Relaxed structures from a DFT study of interstitial H near the interface of pseudomorphic Al0.5Ga0.5N on GaN(0001)

They can include metastable forms and reference structures, such as a clean host or a free molecule. Learned potentials proposed many of the starting structures, and made any amorphous part.

A periodic cell (Al40Ga120HN160, charge +1), relaxed in r2SCAN:
321
Lattice="12.7344 0 0 0 11.0283 0 0 0 25.6158" pbc="T T T"
N 0.008 1.809 0.699
N 3.183 1.839 0.676
N 6.368 1.841 0.722
N 9.543 1.806 0.654
N 1.618 4.606 0.654
N 4.777 4.6 0.719
N 7.929 4.606 0.654
N 0.023 7.371 0.654
N 3.189 7.355 0.721
N 6.363 7.352 0.675
N 9.529 7.373 0.699
N 1.601 10.109 0.719
N 4.774 10.11 0.677
N 7.954 10.109 0.719
N 11.141 10.105 0.675
N 11.144 4.596 0.814
Ga 9.463 3.626 1.242
Ga 1.611 0.911 1.344
Ga 4.77 0.914 1.333
Ga 7.95 0.911 1.345
Ga 11.138 0.908 1.327
Ga 0.088 3.632 1.256
Ga 3.194 3.672 1.333
Ga 6.357 3.678 1.345
Ga 1.597 6.436 1.328
Ga 4.781 6.438 1.345
Ga 7.944 6.436 1.328
Ga 11.148 6.533 1.256
Ga 0.004 9.203 1.332
Ga 3.194 9.192 1.345
Ga 6.357 9.186 1.333
Ga 9.547 9.208 1.344
N 0.037 3.657 3.245
N 9.509 3.652 3.235
Ga 11.138 4.593 3.199
N 11.144 6.476 3.245
N 1.592 0.922 3.3
N 4.773 0.919 3.293
N 7.962 0.921 3.3
N 11.141 0.921 3.288
N 3.179 3.677 3.293
N 6.37 3.679 3.301
N 1.587 6.431 3.289
N 4.777 6.434 3.3
N 7.96 6.431 3.289
N 3.185 9.191 3.3
N 6.365 9.189 3.293
N 9.553 9.191 3.3
N 12.732 9.188 3.293
Ga 3.186 1.839 3.936
Ga 6.365 1.837 3.933
Ga 9.553 1.829 3.937
Ga 12.732 1.829 3.934
Ga 1.599 4.602 3.937
Ga 4.774 4.596 3.933
Ga 7.952 4.602 3.937
Ga 0.009 7.355 3.937
Ga 3.185 7.354 3.932
Ga 6.365 7.354 3.936
Ga 9.541 7.355 3.934
Ga 1.594 10.109 3.932
Ga 4.776 10.11 3.936
Ga 7.955 10.108 3.932
Ga 11.143 10.108 3.936
H 11.156 4.603 5.133
N 0 1.843 5.889
N 3.184 1.839 5.891
N 6.367 1.839 5.889
N 9.551 1.843 5.89
N 1.588 4.594 5.891
N 4.776 4.597 5.888
N 7.964 4.594 5.89
N 3.18 7.35 5.889
N 6.371 7.35 5.89
N 9.555 7.351 5.889
N 12.73 7.352 5.891
N 1.593 10.109 5.888
N 4.776 10.108 5.891
N 7.958 10.109 5.888
N 11.143 10.114 5.891
N 11.145 4.597 6.142
Ga 1.597 0.914 6.531
Ga 4.776 0.918 6.53
Ga 7.953 0.914 6.53
Ga 11.143 0.921 6.537
Ga 3.191 3.676 6.531
Ga 6.361 3.675 6.53
Ga 1.593 6.434 6.536
Ga 4.775 6.434 6.53
Ga 7.959 6.434 6.536
Ga 0.004 9.198 6.531
Ga 3.185 9.189 6.53
Ga 6.366 9.189 6.53
Ga 9.547 9.198 6.531
Ga 0.056 3.644 6.595
Ga 9.498 3.646 6.591
Ga 11.143 6.498 6.595
N 1.591 0.919 8.485
N 4.776 0.92 8.482
N 7.959 0.919 8.485
N 11.143 0.921 8.488
N 0.01 3.67 8.526
N 3.184 3.678 8.483
N 6.367 3.678 8.485
N 9.542 3.671 8.521
N 1.59 6.433 8.487
N 4.775 6.433 8.484
N 7.961 6.433 8.487
N 11.142 6.446 8.526
N 0.001 9.191 8.484
N 3.183 9.19 8.484
N 6.367 9.19 8.482
N 9.55 9.191 8.486
Ga 0.001 1.827 9.145
Ga 3.185 1.839 9.123
Ga 6.365 1.838 9.125
Ga 9.55 1.829 9.141
Ga 1.603 4.6 9.142
Ga 4.774 4.595 9.126
Ga 7.951 4.599 9.141
Ga 11.142 4.595 9.145
Ga 0.009 7.36 9.143
Ga 3.184 7.353 9.126
Ga 6.367 7.354 9.123
Ga 9.541 7.359 9.145
Ga 1.593 10.109 9.126
Ga 4.776 10.11 9.121
Ga 7.955 10.109 9.126
Ga 11.144 10.109 9.125
N 3.185 1.84 11.075
N 6.365 1.838 11.08
N 9.553 1.836 11.087
N 12.732 1.833 11.093
N 1.597 4.598 11.088
N 4.773 4.594 11.08
N 7.959 4.598 11.087
N 11.14 4.594 11.093
N 0.005 7.356 11.088
N 3.182 7.351 11.08
N 6.369 7.354 11.075
N 9.545 7.353 11.093
N 1.59 10.108 11.081
N 4.777 10.111 11.073
N 7.956 10.108 11.081
N 11.145 10.11 11.077
Ga 1.596 0.918 11.716
Ga 4.773 0.918 11.721
Ga 7.957 0.919 11.716
Ga 11.14 0.915 11.732
Ga 0.003 3.676 11.719
Ga 3.184 3.674 11.727
Ga 6.366 3.676 11.716
Ga 9.547 3.674 11.729
Ga 1.593 6.434 11.731
Ga 4.777 6.434 11.712
Ga 7.954 6.434 11.731
Ga 11.144 6.437 11.719
Ga -0.001 9.192 11.728
Ga 3.186 9.191 11.711
Ga 6.364 9.189 11.721
Ga 9.551 9.194 11.717
N 1.625 0.938 13.665
N 4.744 0.902 13.685
N 7.99 0.938 13.665
N 11.111 0.901 13.692
N 0.032 3.695 13.668
N 3.153 3.658 13.689
N 6.398 3.695 13.665
N 9.519 3.658 13.691
N 1.562 6.416 13.692
N 7.927 6.416 13.691
N 4.807 6.452 13.663
N 11.174 6.453 13.668
N 3.215 9.209 13.661
N 6.336 9.172 13.685
N 9.582 9.21 13.667
N 12.703 9.174 13.69
Ga 0.002 1.839 14.284
Al 3.185 1.838 14.27
Ga 6.368 1.839 14.282
Al 9.55 1.838 14.272
Al 1.593 4.596 14.272
Ga 4.777 4.597 14.282
Al 7.959 4.596 14.272
Ga 11.144 4.596 14.284
Al 0.001 7.353 14.272
Ga 3.186 7.354 14.282
Al 6.367 7.353 14.27
Ga 9.552 7.354 14.284
Ga 1.594 10.11 14.283
Al 4.776 10.11 14.267
Ga 7.959 10.111 14.283
Al 11.143 10.11 14.274
N 3.151 1.819 16.164
N 9.518 1.82 16.166
N 0.03 1.856 16.241
N 6.397 1.856 16.239
N 1.559 4.577 16.166
N 4.805 4.613 16.239
N 7.926 4.577 16.166
N 11.172 4.613 16.242
N 6.335 7.334 16.164
N 12.701 7.333 16.166
N 3.213 7.37 16.239
N 9.581 7.37 16.241
N 1.622 10.127 16.239
N 4.742 10.091 16.161
N 7.989 10.127 16.24
N 11.11 10.091 16.167
Al 1.596 0.922 16.802
Ga 4.768 0.914 16.805
Al 7.963 0.922 16.802
Ga 11.135 0.916 16.808
Al 0.004 3.68 16.804
Ga 3.176 3.672 16.807
Al 6.372 3.679 16.802
Ga 9.543 3.672 16.808
Ga 1.584 6.429 16.808
Al 4.78 6.436 16.801
Ga 7.951 6.429 16.808
Al 11.147 6.436 16.804
Al 3.189 9.194 16.801
Ga 6.359 9.187 16.805
Al 9.555 9.193 16.803
Ga 12.727 9.186 16.807
N 1.626 0.94 18.697
N 7.995 0.94 18.697
N 0.034 3.698 18.7
N 6.403 3.697 18.697
N 4.811 6.454 18.694
N 11.178 6.453 18.7
N 3.219 9.211 18.694
N 9.585 9.21 18.697
N 4.744 0.9 18.764
N 11.111 0.902 18.769
N 3.151 3.658 18.767
N 9.52 3.659 18.77
N 1.56 6.415 18.769
N 7.928 6.415 18.769
N 6.335 9.173 18.764
N 12.703 9.171 18.767
Ga 0.009 1.844 19.333
Al 3.18 1.836 19.329
Ga 6.373 1.842 19.329
Al 9.546 1.837 19.333
Al 1.587 4.592 19.333
Ga 4.783 4.601 19.329
Al 7.955 4.592 19.332
Ga 11.15 4.6 19.335
Al 12.73 7.35 19.333
Ga 3.192 7.358 19.329
Al 6.362 7.351 19.329
Ga 9.559 7.357 19.333
Ga 1.601 10.114 19.329
Al 4.771 10.107 19.33
Ga 7.965 10.114 19.329
Al 11.139 10.107 19.328
N 3.15 1.817 21.221
N 9.514 1.821 21.229
N 1.555 4.573 21.23
N 7.925 4.573 21.229
N 6.33 7.333 21.222
N 12.697 7.332 21.23
N 4.74 10.089 21.223
N 11.107 10.089 21.22
N 0.033 1.859 21.3
N 6.397 1.856 21.291
N 4.807 4.615 21.291
N 11.174 4.614 21.305
N 3.217 7.372 21.292
N 9.584 7.37 21.3
N 1.625 10.127 21.292
N 7.989 10.127 21.291
Ga 11.134 0.912 21.849
Ga 7.946 6.431 21.85
Al 1.601 0.92 21.854
Ga 4.767 0.913 21.857
Al 7.959 0.92 21.854
Al 0.004 3.68 21.865
Ga 3.179 3.669 21.852
Al 6.368 3.677 21.854
Ga 9.543 3.672 21.861
Ga 1.588 6.431 21.85
Al 4.78 6.436 21.857
Al 11.147 6.435 21.865
Al 3.189 9.194 21.858
Ga 6.357 9.186 21.856
Al 9.554 9.197 21.854
Ga 12.727 9.19 21.852
N 1.634 0.938 23.751
N 4.742 0.899 23.82
N 7.989 0.938 23.75
N 11.108 0.894 23.811
N 0.033 3.699 23.776
N 3.154 3.654 23.813
N 6.399 3.694 23.75
N 9.519 3.658 23.841
N 1.564 6.417 23.811
N 7.918 6.417 23.811
N 4.811 6.454 23.755
N 11.178 6.451 23.776
N 3.222 9.212 23.756
N 6.332 9.171 23.819
N 9.585 9.217 23.751
N 12.702 9.176 23.813
Ga 0.008 1.822 24.36
Al 3.184 1.837 24.389
Ga 6.37 1.841 24.38
Al 9.545 1.82 24.371
Al 1.605 4.601 24.371
Ga 4.78 4.599 24.379
Al 7.941 4.601 24.371
Ga 11.147 4.598 24.391
Al 0.012 7.361 24.371
Ga 3.193 7.358 24.381
Al 6.36 7.354 24.389
Ga 9.539 7.366 24.36
Ga 1.602 10.112 24.379
Al 4.773 10.109 24.391
Ga 7.959 10.113 24.379
Al 11.14 10.105 24.386

A periodic cell (Al40Ga120HN160, charge +1), relaxed in r2SCAN:
321
Lattice="12.7344 0 0 0 11.0283 0 0 0 25.6158" pbc="T T T"
N 3.187 1.807 0.655
N 6.369 1.841 0.721
N 9.547 1.839 0.676
N 12.729 1.809 0.699
N 4.804 4.607 0.699
N 7.957 4.597 0.674
N 11.116 4.608 0.699
N 3.208 7.373 0.699
N 6.368 7.353 0.675
N 9.548 7.355 0.721
N 12.707 7.371 0.654
N 1.592 10.107 0.72
N 4.78 10.108 0.674
N 7.96 10.112 0.722
N 11.133 10.108 0.674
N 1.589 4.595 0.754
Ga 3.259 3.626 1.241
Ga 1.585 6.525 1.241
Ga 1.596 0.914 1.339
Ga 4.783 0.905 1.331
Ga 7.963 0.921 1.344
Ga 11.123 0.905 1.331
Ga 12.657 3.632 1.256
Ga 6.386 3.678 1.343
Ga 9.53 3.672 1.331
Ga 4.789 6.442 1.338
Ga 7.953 6.432 1.331
Ga 11.137 6.442 1.339
Ga 3.197 9.208 1.343
Ga 6.366 9.187 1.332
Ga 9.55 9.193 1.344
Ga 12.719 9.203 1.331
N 3.219 3.654 3.235
N 12.703 3.659 3.246
Ga 1.596 4.599 3.221
N 1.589 6.477 3.235
N 1.592 0.924 3.296
N 4.771 0.919 3.292
N 7.96 0.921 3.3
N 11.142 0.92 3.292
N 6.367 3.679 3.3
N 9.55 3.677 3.293
N 4.773 6.433 3.296
N 7.956 6.432 3.292
N 11.146 6.433 3.296
N 3.184 9.192 3.299
N 6.364 9.189 3.292
N 9.552 9.191 3.3
N 12.731 9.189 3.292
Ga 0 1.829 3.934
Ga 3.182 1.829 3.936
Ga 6.367 1.838 3.932
Ga 9.549 1.839 3.936
Ga 4.782 4.602 3.933
Ga 7.959 4.598 3.935
Ga 11.134 4.602 3.934
Ga 3.192 7.356 3.933
Ga 6.37 7.355 3.935
Ga 9.546 7.354 3.932
Ga 12.724 7.357 3.936
Ga 1.59 10.108 3.932
Ga 4.778 10.11 3.935
Ga 7.957 10.109 3.932
Ga 11.139 10.11 3.935
H 1.569 4.585 5.139
N 3.182 1.843 5.89
N 6.364 1.839 5.889
N 9.549 1.839 5.891
N 12.732 1.843 5.889
N 4.768 4.593 5.888
N 7.957 4.597 5.889
N 11.145 4.593 5.889
N 6.362 7.35 5.89
N 9.552 7.349 5.888
N 0.003 7.351 5.89
N 3.177 7.351 5.888
N 1.589 10.113 5.889
N 4.774 10.109 5.889
N 7.957 10.108 5.888
N 11.14 10.109 5.889
N 1.587 4.594 6.147
Ga 1.589 0.92 6.537
Ga 4.779 0.914 6.53
Ga 7.956 0.917 6.529
Ga 11.135 0.914 6.531
Ga 6.371 3.675 6.53
Ga 9.542 3.676 6.531
Ga 4.773 6.434 6.535
Ga 7.957 6.435 6.53
Ga 11.139 6.434 6.536
Ga 3.184 9.198 6.531
Ga 6.367 9.189 6.529
Ga 9.547 9.189 6.529
Ga 12.73 9.198 6.531
Ga 3.237 3.645 6.592
Ga 12.673 3.642 6.598
Ga 1.59 6.498 6.592
N 1.589 0.921 8.489
N 4.772 0.919 8.482
N 7.956 0.919 8.484
N 11.141 0.919 8.483
N 3.191 3.671 8.521
N 6.364 3.677 8.485
N 9.548 3.677 8.483
N 12.72 3.669 8.528
N 1.589 6.445 8.522
N 4.77 6.432 8.489
N 7.957 6.433 8.482
N 11.142 6.432 8.489
N 3.181 9.19 8.485
N 6.365 9.19 8.481
N 9.548 9.189 8.484
N 12.731 9.19 8.483
Ga 3.184 1.829 9.142
Ga 6.364 1.838 9.125
Ga 9.548 1.839 9.123
Ga 12.728 1.826 9.146
Ga 1.59 4.596 9.142
Ga 4.781 4.598 9.144
Ga 7.957 4.596 9.123
Ga 11.128 4.598 9.146
Ga 3.188 7.359 9.144
Ga 6.367 7.354 9.123
Ga 9.545 7.352 9.125
Ga 12.725 7.36 9.142
Ga 1.588 10.107 9.128
Ga 4.776 10.11 9.123
Ga 7.955 10.109 9.123
Ga 11.139 10.109 9.123
N 3.183 1.836 11.087
N 6.362 1.837 11.079
N 9.551 1.84 11.074
N 12.729 1.833 11.094
N 1.591 4.596 11.087
N 4.773 4.596 11.092
N 7.958 4.596 11.074
N 11.134 4.596 11.093
N 3.182 7.353 11.092
N 6.367 7.353 11.074
N 9.545 7.351 11.08
N 12.731 7.355 11.087
N 1.587 10.107 11.082
N 4.775 10.111 11.075
N 7.954 10.108 11.078
N 11.142 10.11 11.075
Ga 1.591 0.916 11.721
Ga 4.774 0.916 11.726
Ga 7.958 0.92 11.71
Ga 11.135 0.916 11.727
Ga 3.181 3.674 11.729
Ga 6.368 3.676 11.716
Ga 9.543 3.674 11.727
Ga 12.731 3.676 11.719
Ga 1.587 6.434 11.729
Ga 4.777 6.436 11.72
Ga 7.954 6.432 11.722
Ga 11.138 6.436 11.72
Ga 3.184 9.194 11.717
Ga 6.363 9.189 11.721
Ga 9.549 9.191 11.711
Ga 12.729 9.192 11.728
N 1.621 0.937 13.669
N 4.743 0.901 13.688
N 7.988 0.938 13.661
N 11.108 0.901 13.689
N 0.029 3.695 13.667
N 3.151 3.658 13.691
N 6.397 3.694 13.665
N 9.517 3.658 13.689
N 1.559 6.416 13.691
N 7.926 6.415 13.686
N 4.806 6.452 13.668
N 11.171 6.452 13.668
N 3.213 9.21 13.666
N 6.334 9.172 13.685
N 9.58 9.209 13.661
N 12.701 9.174 13.69
Al 3.183 1.838 14.272
Ga 6.367 1.839 14.282
Al 9.548 1.838 14.27
Ga 12.733 1.839 14.284
Al 1.59 4.596 14.272
Ga 4.775 4.596 14.284
Al 7.957 4.596 14.27
Ga 11.141 4.596 14.284
Ga 3.183 7.354 14.284
Al 6.366 7.353 14.27
Ga 9.549 7.354 14.282
Al 12.732 7.353 14.272
Ga 1.591 10.11 14.286
Al 4.774 10.11 14.27
Ga 7.958 10.11 14.279
Al 11.14 10.11 14.27
N 3.149 1.82 16.166
N 9.516 1.819 16.163
N 0.028 1.856 16.241
N 6.395 1.856 16.239
N 1.557 4.576 16.166
N 4.803 4.613 16.24
N 7.924 4.576 16.164
N 11.17 4.613 16.241
N 6.332 7.333 16.164
N 12.7 7.333 16.166
N 3.211 7.37 16.241
N 9.579 7.37 16.239
N 1.619 10.127 16.242
N 4.741 10.091 16.164
N 7.987 10.127 16.236
N 11.108 10.091 16.164
Al 1.594 0.923 16.804
Ga 4.766 0.915 16.806
Al 7.962 0.922 16.8
Ga 11.133 0.915 16.806
Al 0.003 3.679 16.804
Ga 3.174 3.672 16.808
Al 6.37 3.679 16.802
Ga 9.541 3.672 16.806
Ga 1.582 6.429 16.808
Al 4.778 6.436 16.803
Ga 7.949 6.429 16.805
Al 11.145 6.436 16.803
Al 3.187 9.193 16.803
Ga 6.358 9.186 16.805
Al 9.553 9.194 16.801
Ga 12.724 9.185 16.807
N 1.625 0.941 18.699
N 7.992 0.939 18.694
N 0.034 3.697 18.699
N 6.4 3.697 18.696
N 4.808 6.454 18.698
N 11.176 6.454 18.699
N 3.217 9.21 18.697
N 9.583 9.211 18.694
N 4.741 0.901 18.766
N 11.11 0.901 18.766
N 3.149 3.659 18.769
N 9.518 3.658 18.766
N 1.558 6.414 18.769
N 7.925 6.415 18.764
N 6.334 9.172 18.764
N 12.7 9.171 18.767
Ga 0.005 1.844 19.333
Al 3.179 1.837 19.333
Ga 6.374 1.842 19.329
Al 9.544 1.835 19.328
Al 1.586 4.593 19.335
Ga 4.781 4.599 19.332
Al 7.953 4.594 19.328
Ga 11.149 4.599 19.333
Al 12.729 7.35 19.333
Ga 3.189 7.356 19.332
Al 6.362 7.351 19.328
Ga 9.555 7.358 19.329
Ga 1.598 10.114 19.328
Al 4.771 10.107 19.328
Ga 7.965 10.114 19.33
Al 11.136 10.107 19.329
N 3.148 1.821 21.229
N 9.512 1.817 21.221
N 1.555 4.575 21.233
N 7.922 4.576 21.221
N 6.332 7.333 21.221
N 12.7 7.332 21.229
N 4.74 10.089 21.221
N 11.104 10.089 21.222
N 0.029 1.859 21.3
N 6.399 1.856 21.291
N 4.804 4.612 21.299
N 11.174 4.612 21.299
N 3.212 7.37 21.299
N 9.579 7.372 21.291
N 1.622 10.128 21.29
N 7.989 10.128 21.293
Al 1.595 0.92 21.852
Ga 4.77 0.913 21.852
Al 7.962 0.921 21.858
Ga 11.128 0.913 21.852
Al 0.004 3.68 21.866
Ga 3.173 3.673 21.863
Al 6.373 3.677 21.854
Ga 9.537 3.669 21.852
Ga 1.582 6.427 21.863
Al 4.782 6.438 21.852
Ga 7.949 6.429 21.855
Al 11.142 6.438 21.853
Al 3.187 9.197 21.854
Ga 6.359 9.186 21.856
Al 9.552 9.193 21.858
Ga 12.724 9.19 21.851
N 1.627 0.935 23.748
N 4.817 6.458 23.748
N 11.171 6.458 23.748
N 4.746 0.898 23.813
N 7.993 0.94 23.756
N 11.101 0.898 23.814
N 0.038 3.699 23.776
N 3.147 3.658 23.84
N 6.407 3.695 23.75
N 9.511 3.654 23.813
N 1.557 6.412 23.84
N 7.924 6.413 23.818
N 3.22 9.218 23.75
N 6.334 9.171 23.818
N 9.584 9.211 23.755
N 12.697 9.177 23.813
Ga 0 1.824 24.359
Al 3.183 1.821 24.37
Ga 6.373 1.841 24.38
Al 9.544 1.836 24.388
Al 1.589 4.594 24.407
Ga 4.796 4.605 24.359
Al 7.956 4.595 24.387
Ga 11.13 4.605 24.359
Ga 3.202 7.366 24.359
Al 6.369 7.354 24.389
Ga 9.55 7.358 24.38
Al 12.717 7.361 24.37
Ga 1.595 10.109 24.378
Al 4.777 10.109 24.387
Ga 7.963 10.114 24.382
Al 11.134 10.108 24.387

A periodic cell (Al40Ga120HN160, net moment 1 μB), relaxed in r2SCAN:
321
Lattice="12.7344 0 0 0 11.0283 0 0 0 25.6158" pbc="T T T"
N 3.175 1.841 0.676
N 6.361 1.836 0.721
N 9.537 1.82 0.669
N 12.727 1.836 0.721
N 1.575 4.599 0.683
N 4.766 4.594 0.722
N 7.944 4.59 0.671
N 11.124 4.558 0.686
N 6.351 7.349 0.673
N 12.702 7.341 0.685
N 3.171 7.354 0.728
N 9.514 7.361 0.69
N 1.587 10.108 0.725
N 4.767 10.108 0.678
N 7.952 10.104 0.72
N 11.135 10.103 0.677
Ga 11.082 6.402 1.214
Ga 1.592 0.927 1.337
Ga 4.763 0.917 1.334
Ga 7.951 0.913 1.343
Ga 11.128 0.913 1.332
Ga 3.168 3.676 1.335
Ga 6.36 3.675 1.345
Ga 9.522 3.651 1.319
Ga 12.726 3.675 1.338
Ga 1.572 6.435 1.324
Ga 4.772 6.432 1.339
Ga 7.934 6.424 1.326
Ga 3.186 9.196 1.346
Ga 6.354 9.183 1.332
Ga 9.548 9.193 1.337
Ga 12.721 9.186 1.32
N 10.989 6.279 3.187
N 4.769 0.923 3.294
N 7.946 0.899 3.298
N 11.137 0.92 3.294
N 1.602 0.959 3.294
N 9.501 3.623 3.28
N 3.17 3.696 3.296
N 6.358 3.674 3.299
N 12.723 3.685 3.299
N 1.6 6.45 3.304
N 4.797 6.43 3.295
N 7.971 6.428 3.289
H 11.996 6.403 3.271
N 3.191 9.199 3.307
N 6.367 9.182 3.292
N 9.567 9.188 3.297
N 0.021 9.256 3.292
Ga 6.364 1.835 3.935
Ga 9.528 1.805 3.941
Ga 12.73 1.84 3.937
Ga 3.195 1.863 3.941
Ga 11.08 4.471 3.949
Ga 4.773 4.594 3.939
Ga 7.945 4.588 3.937
Ga 3.249 7.361 3.942
Ga 6.382 7.351 3.938
Ga 9.533 7.371 3.944
Ga 4.79 10.118 3.941
Ga 7.955 10.099 3.935
Ga 1.64 10.187 3.941
Ga 1.581 4.596 3.957
Ga 11.136 10.127 3.953
Ga 0.358 7.622 4.13
N 0 1.843 5.893
N 3.187 1.846 5.895
N 6.369 1.839 5.892
N 9.548 1.837 5.895
N 1.59 4.602 5.905
N 4.776 4.599 5.894
N 7.959 4.596 5.891
N 11.138 4.591 5.887
N 3.192 7.356 5.897
N 6.377 7.354 5.892
N 9.565 7.354 5.885
N 1.597 10.12 5.897
N 4.781 10.113 5.895
N 7.964 10.106 5.891
N 11.147 10.116 5.903
N 0.03 7.38 5.958
Ga 1.597 0.935 6.543
Ga 4.779 0.923 6.535
Ga 7.956 0.916 6.536
Ga 11.14 0.93 6.54
Ga 0 3.677 6.543
Ga 3.19 3.679 6.54
Ga 6.367 3.676 6.534
Ga 9.541 3.672 6.542
Ga 4.79 6.434 6.54
Ga 7.965 6.431 6.533
Ga 11.143 6.428 6.528
Ga 3.192 9.198 6.543
Ga 6.372 9.191 6.535
Ga 9.553 9.194 6.541
Ga 1.629 6.42 6.581
Ga 0.002 9.242 6.59
N 1.594 0.925 8.496
N 4.777 0.922 8.489
N 7.96 0.919 8.492
N 11.144 0.923 8.492
N 0.001 3.679 8.495
N 3.186 3.68 8.492
N 6.369 3.678 8.49
N 9.552 3.679 8.491
N 1.602 6.434 8.514
N 4.781 6.436 8.494
N 7.966 6.436 8.485
N 11.151 6.436 8.482
N 0.004 9.203 8.519
N 3.186 9.194 8.496
N 6.37 9.192 8.488
N 9.555 9.192 8.493
Ga -0.001 1.84 9.135
Ga 3.189 1.842 9.13
Ga 6.368 1.84 9.129
Ga 9.551 1.841 9.129
Ga 1.596 4.592 9.139
Ga 4.778 4.597 9.132
Ga 7.96 4.598 9.127
Ga 11.142 4.597 9.131
Ga 0.004 7.356 9.135
Ga 3.194 7.358 9.142
Ga 6.375 7.355 9.127
Ga 9.555 7.353 9.129
Ga 1.601 10.118 9.145
Ga 4.782 10.114 9.128
Ga 7.959 10.11 9.13
Ga 11.139 10.119 9.141
N 3.186 1.841 11.084
N 6.364 1.838 11.087
N 9.552 1.841 11.083
N 12.731 1.839 11.091
N 1.593 4.596 11.089
N 4.772 4.596 11.088
N 7.96 4.598 11.081
N 11.139 4.596 11.087
N 0.002 7.355 11.085
N 3.183 7.354 11.095
N 6.371 7.355 11.081
N 9.55 7.352 11.085
N 1.591 10.111 11.097
N 4.778 10.112 11.082
N 7.956 10.109 11.087
N 11.142 10.114 11.09
Ga 1.593 0.924 11.72
Ga 4.774 0.919 11.726
Ga 7.959 0.921 11.715
Ga 11.139 0.922 11.73
Ga -0.001 3.679 11.718
Ga 3.183 3.676 11.729
Ga 6.368 3.678 11.714
Ga 9.547 3.677 11.725
Ga 1.59 6.434 11.729
Ga 4.779 6.435 11.717
Ga 7.957 6.433 11.725
Ga 11.143 6.435 11.717
Ga 3.187 9.194 11.721
Ga 6.365 9.19 11.726
Ga 9.55 9.191 11.717
Ga 12.732 9.192 11.729
N 1.621 0.939 13.671
N 4.742 0.902 13.693
N 7.989 0.938 13.668
N 11.109 0.902 13.695
N 0.029 3.695 13.67
N 3.151 3.659 13.694
N 6.397 3.695 13.668
N 9.517 3.659 13.692
N 1.559 6.416 13.694
N 7.926 6.416 13.692
N 4.806 6.452 13.669
N 11.172 6.452 13.669
N 3.214 9.21 13.672
N 6.334 9.172 13.692
N 9.58 9.208 13.669
N 12.701 9.173 13.694
Ga -0.001 1.84 14.285
Al 3.182 1.839 14.273
Ga 6.366 1.839 14.282
Al 9.548 1.839 14.272
Al 1.59 4.596 14.273
Ga 4.775 4.596 14.283
Al 7.957 4.596 14.271
Ga 11.141 4.596 14.284
Ga 3.183 7.353 14.284
Al 6.366 7.353 14.272
Ga 9.55 7.353 14.284
Al 12.732 7.353 14.273
Ga 1.591 10.111 14.284
Al 4.774 10.11 14.273
Ga 7.958 10.111 14.283
Al 11.14 10.11 14.272
N 3.146 1.818 16.168
N 9.513 1.819 16.166
N 0.025 1.855 16.244
N 6.392 1.855 16.241
N 1.554 4.576 16.168
N 4.801 4.612 16.242
N 7.921 4.576 16.166
N 11.168 4.612 16.243
N 6.33 7.333 16.167
N 12.697 7.332 16.168
N 3.209 7.369 16.243
N 9.576 7.369 16.243
N 1.617 10.126 16.243
N 4.738 10.09 16.167
N 7.984 10.126 16.242
N 11.105 10.089 16.167
Al 1.592 0.921 16.804
Ga 4.763 0.914 16.808
Al 7.958 0.921 16.802
Ga 11.13 0.914 16.807
Al 0 3.678 16.804
Ga 3.171 3.671 16.808
Al 6.366 3.678 16.802
Ga 9.538 3.671 16.807
Ga 1.579 6.428 16.808
Al 4.775 6.435 16.803
Ga 7.946 6.428 16.807
Al 11.142 6.435 16.804
Al 3.183 9.192 16.804
Ga 6.355 9.185 16.807
Al 9.55 9.192 16.803
Ga 12.722 9.185 16.808
N 1.621 0.937 18.698
N 7.987 0.938 18.696
N 0.029 3.695 18.698
N 6.394 3.695 18.696
N 4.803 6.452 18.697
N 11.171 6.452 18.699
N 3.212 9.209 18.698
N 9.579 9.209 18.697
N 4.737 0.899 18.768
N 11.104 0.898 18.766
N 3.145 3.656 18.768
N 9.512 3.656 18.767
N 1.553 6.414 18.768
N 7.92 6.413 18.767
N 6.328 9.17 18.767
N 12.697 9.17 18.768
Ga 0.001 1.84 19.332
Al 3.173 1.834 19.333
Ga 6.368 1.841 19.332
Al 9.539 1.832 19.33
Al 1.581 4.591 19.332
Ga 4.776 4.598 19.333
Al 7.946 4.59 19.329
Ga 11.143 4.597 19.333
Al 6.354 7.348 19.331
Al 12.723 7.348 19.334
Ga 3.184 7.355 19.334
Ga 9.551 7.355 19.332
Ga 1.593 10.112 19.334
Al 4.764 10.105 19.333
Ga 7.959 10.112 19.331
Al 11.132 10.105 19.331
N 3.14 1.816 21.226
N 9.506 1.811 21.221
N 1.549 4.574 21.224
N 7.912 4.571 21.22
N 6.32 7.33 21.223
N 12.69 7.329 21.227
N 4.731 10.087 21.225
N 11.101 10.086 21.224
N 0.024 1.852 21.294
N 6.389 1.854 21.294
N 4.797 4.611 21.295
N 11.165 4.609 21.296
N 3.205 7.368 21.297
N 9.572 7.368 21.296
N 1.615 10.125 21.297
N 7.98 10.125 21.292
Al 1.589 0.919 21.862
Ga 4.758 0.912 21.861
Al 7.953 0.918 21.859
Ga 11.126 0.911 21.858
Al -0.001 3.674 21.856
Ga 3.166 3.669 21.861
Al 6.361 3.675 21.86
Ga 9.528 3.665 21.851
Ga 1.575 6.426 21.861
Al 4.769 6.433 21.862
Ga 7.937 6.423 21.852
Al 11.137 6.432 21.86
Al 3.18 9.191 21.863
Ga 6.349 9.183 21.859
Al 9.546 9.193 21.855
Ga 12.718 9.183 21.86
N 9.577 9.214 23.749
N 1.62 0.937 23.758
N 4.731 0.897 23.82
N 7.983 0.934 23.753
N 11.1 0.895 23.818
N 9.498 3.645 23.809
N 0.032 3.69 23.75
N 3.138 3.655 23.822
N 6.39 3.693 23.755
N 1.546 6.412 23.825
N 7.907 6.407 23.81
N 11.165 6.448 23.759
N 4.798 6.451 23.758
N 3.212 9.209 23.759
N 6.323 9.167 23.819
N 12.692 9.167 23.823
Al 3.173 1.836 24.393
Ga 6.362 1.838 24.385
Al 9.535 1.827 24.387
Ga 12.731 1.836 24.383
Al 1.579 4.591 24.394
Ga 4.77 4.595 24.385
Al 7.942 4.588 24.387
Ga 11.134 4.574 24.354
Al 6.351 7.348 24.39
Al 12.72 7.348 24.387
Ga 3.179 7.354 24.386
Ga 9.529 7.359 24.355
Ga 1.591 10.111 24.385
Al 4.765 10.107 24.394
Ga 7.952 10.11 24.383
Al 11.131 10.105 24.39
